Relaxed point defects in SiNi7 (P4/mmm)

Each is one defect in a periodic cell, named by the atoms that it adds and removes. Nearby atoms may have rearranged, and its site needn't be the most stable one. Unless it was free, the lattice is the bulk crystal's, which may come from another functional.

One Ni vacancy (Ni111Si16, net moment 55 μB), relaxed in r2SCAN:
127
Lattice="6.9536 6.9536 0 -6.9536 6.9536 0 0 0 13.8727" pbc="T T T"
Ni -1.735 3.475 0.001
Ni -3.478 5.218 0.001
Ni 0.002 5.212 0.001
Ni 3.475 5.212 0.001
Ni -1.742 6.955 0.001
Ni 5.218 6.955 0.001
Ni -1.742 10.429 0.001
Ni 0.002 12.172 0.001
Ni 0.022 1.738 0.074
Ni 1.738 3.455 0.074
Ni -5.215 6.976 0.074
Ni -3.499 8.692 0.074
Si -0.004 3.481 1.746
Si 3.481 3.481 1.746
Ni -1.738 5.215 1.717
Ni 1.738 5.224 1.72
Ni 5.215 5.215 1.717
Si -3.473 6.949 1.746
Si 6.949 6.949 1.746
Si 0.001 6.954 1.748
Si 3.476 6.954 1.748
Ni -1.73 8.692 1.72
Ni 1.738 8.692 1.714
Ni 5.206 8.692 1.72
Si 0.001 10.43 1.748
Si 3.476 10.43 1.748
Ni 1.738 12.16 1.72
Ni 0.027 1.738 3.384
Ni 1.738 3.45 3.384
Ni -1.737 3.475 3.445
Ni -3.479 5.217 3.445
Ni 0.002 5.214 3.445
Ni 3.475 5.214 3.445
Ni -5.215 6.981 3.384
Ni -1.74 6.956 3.445
Ni 5.217 6.956 3.445
Ni -3.504 8.692 3.384
Ni -1.74 10.428 3.445
Ni 0.002 12.17 3.445
Ni 1.738 6.957 3.45
Ni 0.004 8.692 3.45
Ni 3.473 8.692 3.45
Ni 1.738 10.427 3.45
Ni 1.738 1.738 5.14
Ni 0.009 0.009 5.203
Ni -1.738 1.738 5.175
Ni -3.475 3.479 5.225
Ni 0.009 3.468 5.203
Ni 3.468 3.468 5.203
Ni -5.215 5.216 5.175
Ni -1.738 5.215 5.177
Ni 1.738 5.214 5.175
Ni 5.215 5.215 5.177
Ni -3.486 6.963 5.203
Ni -0.002 6.952 5.225
Ni 3.479 6.952 5.225
Ni -1.739 8.692 5.175
Ni 1.738 8.692 5.188
Ni -0.002 10.432 5.225
Ni 0.005 1.738 6.927
Ni -1.733 3.477 6.932
Ni 1.738 3.471 6.927
Ni -3.476 5.221 6.932
Ni 0 5.21 6.932
Ni 3.477 5.21 6.932
Ni 1.738 6.948 6.937
Ni -5.215 6.959 6.927
Ni -1.744 6.953 6.932
Ni 5.221 6.953 6.932
Ni -3.482 8.692 6.927
Ni -0.006 8.692 6.937
Ni 3.482 8.692 6.937
Ni -1.744 10.431 6.932
Ni 1.738 10.436 6.937
Ni 0 12.174 6.932
Ni 0.002 0.002 8.649
Ni -3.473 3.48 8.648
Ni 0.002 3.475 8.649
Ni 3.475 3.475 8.649
Ni -0.004 6.95 8.648
Ni 3.48 6.95 8.648
Ni -3.479 6.955 8.649
Ni -0.004 10.434 8.648
Ni -1.733 1.738 8.693
Ni 1.738 1.738 8.694
Ni -5.215 5.221 8.693
Ni -1.738 5.215 8.695
Ni 1.738 5.21 8.693
Ni 5.215 5.215 8.695
Ni -1.744 8.692 8.693
Ni 1.738 8.692 8.686
Ni 0.006 1.738 10.438
Ni -1.736 3.475 10.434
Ni 1.738 3.471 10.438
Ni -3.479 5.218 10.434
Ni 0.002 5.212 10.434
Ni 3.475 5.212 10.434
Ni -5.215 6.959 10.438
Ni -1.741 6.956 10.434
Ni 1.738 6.951 10.425
Ni 5.218 6.956 10.434
Ni -3.482 8.692 10.438
Ni -0.003 8.692 10.425
Ni 3.48 8.692 10.425
Ni -1.741 10.428 10.434
Ni 1.738 10.433 10.425
Ni 0.002 12.172 10.434
Si 0.009 0.009 12.146
Si -3.476 3.478 12.127
Si 0.009 3.467 12.146
Si 3.467 3.467 12.146
Si -3.486 6.963 12.146
Si -0.001 6.953 12.127
Si 3.478 6.953 12.127
Ni 1.738 8.692 12.149
Si -0.001 10.431 12.127
Ni -1.73 1.738 12.165
Ni 1.738 1.738 12.2
Ni -5.215 5.224 12.165
Ni -1.738 5.215 12.159
Ni 1.738 5.207 12.165
Ni 5.215 5.215 12.159
Ni -1.747 8.692 12.165
Ni 1.738 6.954 13.867
Ni 0.001 8.692 13.867
Ni 3.476 8.692 13.867
Ni 1.738 10.43 13.867

One Si vacancy (Ni112Si15, net moment 58 μB), relaxed in r2SCAN:
127
Lattice="6.9536 6.9536 0 -6.9536 6.9536 0 0 0 13.8727" pbc="T T T"
Ni -1.741 3.475 0.003
Ni 1.741 3.475 0.003
Ni -3.479 5.213 0.003
Ni 0 5.21 0.008
Ni 3.479 5.213 0.003
Ni -1.743 6.954 0.008
Ni 1.743 6.954 0.008
Ni -3.479 8.694 0.003
Ni 0 8.697 0.008
Ni 3.479 8.694 0.003
Ni -1.741 10.432 0.003
Ni 1.741 10.432 0.003
Ni -1.725 1.725 1.717
Ni 1.725 1.725 1.717
Si 0 3.44 1.746
Ni -5.229 5.229 1.717
Ni -1.745 5.209 1.717
Ni 1.745 5.209 1.717
Ni 5.229 5.229 1.717
Si -3.514 6.954 1.746
Si 0 6.954 1.748
Si 3.514 6.954 1.746
Ni -1.745 8.698 1.717
Ni 1.745 8.698 1.717
Si 0 10.468 1.746
Si -3.477 3.477 1.752
Si 3.477 3.477 1.752
Ni 0 1.722 3.442
Ni -1.737 3.473 3.443
Ni 1.737 3.473 3.443
Ni -3.481 5.217 3.443
Ni 0 5.211 3.437
Ni 3.481 5.217 3.443
Ni -5.232 6.954 3.442
Ni -1.743 6.954 3.437
Ni 1.743 6.954 3.437
Ni 5.232 6.954 3.442
Ni -3.481 8.69 3.443
Ni 0 8.696 3.437
Ni 3.481 8.69 3.443
Ni -1.737 10.435 3.443
Ni 1.737 10.435 3.443
Ni 0 12.186 3.442
Ni 0 0 5.202
Ni -1.736 1.736 5.178
Ni 1.736 1.736 5.178
Ni -3.477 3.477 5.22
Ni 0 3.47 5.216
Ni 3.477 3.477 5.22
Ni -5.217 5.217 5.178
Ni -1.737 5.216 5.178
Ni 1.737 5.216 5.178
Ni 5.217 5.217 5.178
Ni -3.484 6.954 5.216
Ni 0 6.954 5.215
Ni 3.484 6.954 5.216
Ni -1.737 8.691 5.178
Ni 1.737 8.691 5.178
Ni 0 10.438 5.216
Ni 0 1.736 6.935
Ni -1.738 3.477 6.935
Ni 1.738 3.477 6.935
Ni -3.477 5.215 6.935
Ni 0 5.213 6.931
Ni 3.477 5.215 6.935
Ni -5.218 6.954 6.935
Ni -1.74 6.954 6.931
Ni 1.74 6.954 6.931
Ni 5.218 6.954 6.935
Ni -3.477 8.692 6.935
Ni 0 8.694 6.931
Ni 3.477 8.692 6.935
Ni -1.738 10.43 6.935
Ni 1.738 10.43 6.935
Ni 0 12.171 6.935
Ni -3.477 3.477 8.649
Ni 0 3.476 8.648
Ni 3.477 3.477 8.649
Ni -3.478 6.954 8.648
Ni 0 6.954 8.649
Ni 3.478 6.954 8.648
Ni 0 10.431 8.648
Ni 0 0 8.651
Ni -1.737 1.737 8.694
Ni 1.737 1.737 8.694
Ni -5.216 5.216 8.694
Ni -1.737 5.216 8.689
Ni 1.737 5.216 8.689
Ni 5.216 5.216 8.694
Ni -1.737 8.691 8.689
Ni 1.737 8.691 8.689
Ni 0 1.736 10.436
Ni -1.737 3.478 10.428
Ni 1.737 3.478 10.428
Ni -3.475 5.217 10.428
Ni 0 5.215 10.428
Ni 3.475 5.217 10.428
Ni -5.218 6.954 10.436
Ni -1.739 6.954 10.428
Ni 1.739 6.954 10.428
Ni 5.218 6.954 10.436
Ni -3.475 8.691 10.428
Ni 0 8.692 10.428
Ni 3.475 8.691 10.428
Ni -1.737 10.429 10.428
Ni 1.737 10.429 10.428
Ni 0 12.171 10.436
Si -3.477 3.477 12.125
Si 0 3.474 12.134
Si 3.477 3.477 12.125
Si -3.48 6.954 12.134
Si 0 6.954 12.131
Si 3.48 6.954 12.134
Si 0 10.433 12.134
Si 0 0 12.169
Ni -1.742 1.742 12.156
Ni 1.742 1.742 12.156
Ni -5.211 5.211 12.156
Ni -1.736 5.217 12.159
Ni 1.736 5.217 12.159
Ni 5.211 5.211 12.156
Ni -1.736 8.69 12.159
Ni 1.736 8.69 12.159
Ni 0 1.738 13.87
Ni -5.216 6.954 13.87
Ni 5.216 6.954 13.87
Ni 0 12.17 13.87
